Crystal record: K2NaLaF6 (P4/mbm)

This crystal was built from Rb2NaLaF6 (I4/m; itself a constructed crystal) by replacing Rb by K, then rearranging the Na and La atoms into a pattern of space group P4/mbm.

VASP relaxed the cell in HSE06, with PBE PAW potentials (F, Na_pv, K_sv, La), a 520 eV cutoff, Gaussian smearing of 0.02 eV, 25% exact exchange screened at 0.2 1/Å, and energies, forces and stresses corrected to twice the k-points along each axis by r2SCAN's change. A copy was also relaxed with r2SCAN (VASP).

Computing times, on virtual CPUs of a shared Intel Xeon server
Method | k-points | One run
HSE06 (VASP) | 3×3×2 | 13 min on 16 CPUs
r2SCAN (VASP) | 4×4×3 | 4.1 min on 8 CPUs
SCAN (VASP) | 4×4×3 | 8.9 min on 6 CPUs
MS1 (VASP) | 4×4×3 | 3.6 min on 8 CPUs
RS-DDH (VASP) | 2×2×2 | 5.5 min on 16 CPUs
HSE06+BSE (VASP) | 3×3×2 | 11 min on 16 CPUs
One run is the wall time to compute the 20-atom cell from scratch, at fixed geometry with those k-points, plus any analysis of its bands, orbitals and charges, which differs between methods. One run of RS-DDH (VASP) leaves out the run for its permittivity. Semilocal runs correct the energies, forces and stresses of HSE06 (VASP) for a coarse k-mesh, and a single run's time leaves them out. The time of a method with +BSE in its name includes its semilocal bands and screening, but not the run whose gap it borrows.

A machine-learned potential finds that this structure, once disturbed, distorts and gains at least 14 meV per atom. The HSE06 k-mesh is coarse, which can put its gap about 0.05 eV off.

Band gap (eV): HSE06 gives 6.85, r2SCAN gives 5.55
Formation energy (eV/atom): HSE06 gives −3.371, r2SCAN gives −3.495
Volume per atom (Å³): HSE06 gives 18.78, r2SCAN gives 17.98
Harmonic-mean electron mass (m_e): r2SCAN gives 0.640

In HSE06 the gap is direct in this ordered cell; the valence edge is mainly F p; the conduction edge is mainly F s, K s and La s. The hybrid RS-DDH in the program VASP disagrees on the band gap, giving 9.74 eV.

At 0 K, the machine-learned potential PET-MAD-S 1.6 finds it unstable, with imaginary vibration at the zone centre (down to 87i cm⁻¹). In HSE06 another ordering, of space group I4/m, lies 33 meV/atom lower.

The crystal is tetragonal (P4/mbm). Its primitive cell in extended XYZ format, in Å:
20
Lattice="0 6.3001 0 6.3001 0 0 0 0 -9.4634" pbc="T T T"
F 0 0 -7.007
F 3.15 3.15 -2.493
F 0 0 -2.493
F 3.15 3.15 -7.007
F 1.573 1.577 -0.018
F 4.203 5.247 -4.75
F 2.097 1.053 -4.75
F 4.727 4.723 -0.018
F 4.723 1.573 -0.018
F 1.053 4.203 -4.75
F 5.247 2.097 -4.75
F 1.577 4.727 -0.018
Na 0 0 -0.018
Na 3.15 3.15 -0.018
La 3.15 3.15 -4.75
La 0 0 -4.75
K 0 3.15 -7.898
K 3.15 0 -1.602
K 3.15 0 -7.898
K 0 3.15 -1.602